Relaxed surfaces of Y2Cu3 (Cmcm)

Miller indices refer to the conventional cell with roughly a = 3.7 Å, b = 24.8 Å, c = 4.2 Å. A slab's termination, or an adsorbate's site, needn't be the most stable one. Unless it was free, the lattice is the bulk crystal's, which may come from another functional.

A (010) slab with H2O added as an adsorbate (Cu24H2OY16), relaxed in r2SCAN with the first 20 atoms held:
43
Lattice="0 8.4078 0 -7.3018 -4.2039 0 0 0 25.647" pbc="T T F"
Y -3.651 1.051 6.439
Y 0 1.051 6.439
Y -3.651 5.255 6.439
Y 0 5.255 6.439
Cu -5.476 -1.051 7.275
Cu -1.825 -1.051 7.275
Cu -5.476 3.153 7.275
Cu -1.825 3.153 7.275
Cu -5.476 -3.153 8.581
Cu -5.476 1.051 8.581
Cu -1.825 1.051 8.581
Cu -1.825 5.255 8.581
Y -3.651 -1.051 9.775
Y -3.651 3.153 9.775
Y 0 3.153 9.775
Y 0 7.357 9.775
Cu -5.476 -3.153 10.987
Cu -5.476 1.051 10.987
Cu -1.825 1.051 10.987
Cu -1.825 5.255 10.987
Cu -1.825 -1.051 12.147
Cu -5.477 3.153 12.147
Cu -5.48 -1.052 12.158
Cu -1.822 3.152 12.158
Y -3.648 1.05 13.361
Y 0 1.047 13.375
Y -3.654 5.254 13.361
Y 0 5.254 13.364
Cu -1.839 -1.042 14.538
Cu -5.463 3.162 14.538
Cu -5.476 -1.06 14.556
Cu -1.826 3.144 14.556
Cu -5.46 1.047 15.822
Cu -1.842 5.251 15.822
Cu -5.489 -3.146 15.87
Cu -1.813 1.058 15.87
Y 0 7.318 16.637
Y -3.64 -1.037 16.68
Y -3.661 3.167 16.68
Y 0 3.188 16.766
H -6.533 -2.523 18.899
H -0.769 1.681 18.899
O 0 2.279 19.006

A (010) slab with NH3 added as an adsorbate (Cu24H3NY16), relaxed in r2SCAN with the first 20 atoms held:
44
Lattice="0 8.4078 0 -7.3018 -4.2039 0 0 0 25.647" pbc="T T F"
Y -3.651 1.051 6.439
Y 0 1.051 6.439
Y -3.651 5.255 6.439
Y 0 5.255 6.439
Cu -5.476 -1.051 7.275
Cu -1.825 -1.051 7.275
Cu -5.476 3.153 7.275
Cu -1.825 3.153 7.275
Cu -5.476 -3.153 8.581
Cu -5.476 1.051 8.581
Cu -1.825 1.051 8.581
Cu -1.825 5.255 8.581
Y -3.651 -1.051 9.775
Y -3.651 3.153 9.775
Y 0 3.153 9.775
Y 0 7.357 9.775
Cu -5.476 -3.153 10.987
Cu -5.476 1.051 10.987
Cu -1.825 1.051 10.987
Cu -1.825 5.255 10.987
Cu -1.829 -1.052 12.146
Cu -5.473 3.152 12.146
Cu -5.481 -1.052 12.157
Cu -1.821 3.152 12.157
Y -3.651 1.049 13.361
Y 0 1.043 13.36
Y -3.651 5.253 13.361
Y 0 5.258 13.36
Cu -5.498 3.151 14.539
Cu -1.804 7.355 14.539
Cu -5.506 -1.055 14.552
Cu -1.796 3.149 14.552
Cu -5.503 -3.148 15.838
Cu -5.499 1.041 15.833
Cu -1.799 1.056 15.838
Cu -1.803 5.244 15.833
Y -3.638 -1.051 16.638
Y -3.664 3.153 16.638
Y 0 7.347 16.676
Y 0 3.152 16.798
N 0 2.975 19.295
H -6.485 -1.755 19.595
H -0.817 2.449 19.595
H 0 3.867 19.779

A (010) slab with NH3 added as an adsorbate (Cu24H3NY16), relaxed in r2SCAN with the first 20 atoms held:
44
Lattice="0 8.4078 0 -7.3018 -4.2039 0 0 0 25.647" pbc="T T F"
Y -3.651 1.051 6.439
Y 0 1.051 6.439
Y -3.651 5.255 6.439
Y 0 5.255 6.439
Cu -5.476 -1.051 7.275
Cu -1.825 -1.051 7.275
Cu -5.476 3.153 7.275
Cu -1.825 3.153 7.275
Cu -5.476 -3.153 8.581
Cu -5.476 1.051 8.581
Cu -1.825 1.051 8.581
Cu -1.825 5.255 8.581
Y -3.651 -1.051 9.775
Y -3.651 3.153 9.775
Y 0 3.153 9.775
Y 0 7.357 9.775
Cu -5.476 -3.153 10.987
Cu -5.476 1.051 10.987
Cu -1.825 1.051 10.987
Cu -1.825 5.255 10.987
Cu -5.476 -1.051 12.147
Cu -5.476 3.153 12.142
Cu -1.83 -1.051 12.159
Cu -1.821 3.153 12.159
Y -0.008 1.046 13.365
Y -3.644 1.058 13.363
Y -3.643 5.25 13.365
Y -0.007 5.262 13.363
Cu -5.476 -1.049 14.534
Cu -5.476 3.158 14.528
Cu -1.858 -1.051 14.561
Cu -1.793 3.152 14.561
Cu -5.476 1.072 15.78
Cu -5.476 5.24 15.791
Cu -1.838 1.05 15.859
Cu -1.813 5.254 15.859
Y -7.242 -1.063 16.702
Y -3.71 -1.063 16.702
Y -3.633 3.164 16.666
Y -0.018 7.368 16.666
N -5.476 -0.842 18.972
H -6.271 -0.29 19.298
H -4.682 -0.29 19.298
H -5.476 -1.714 19.496
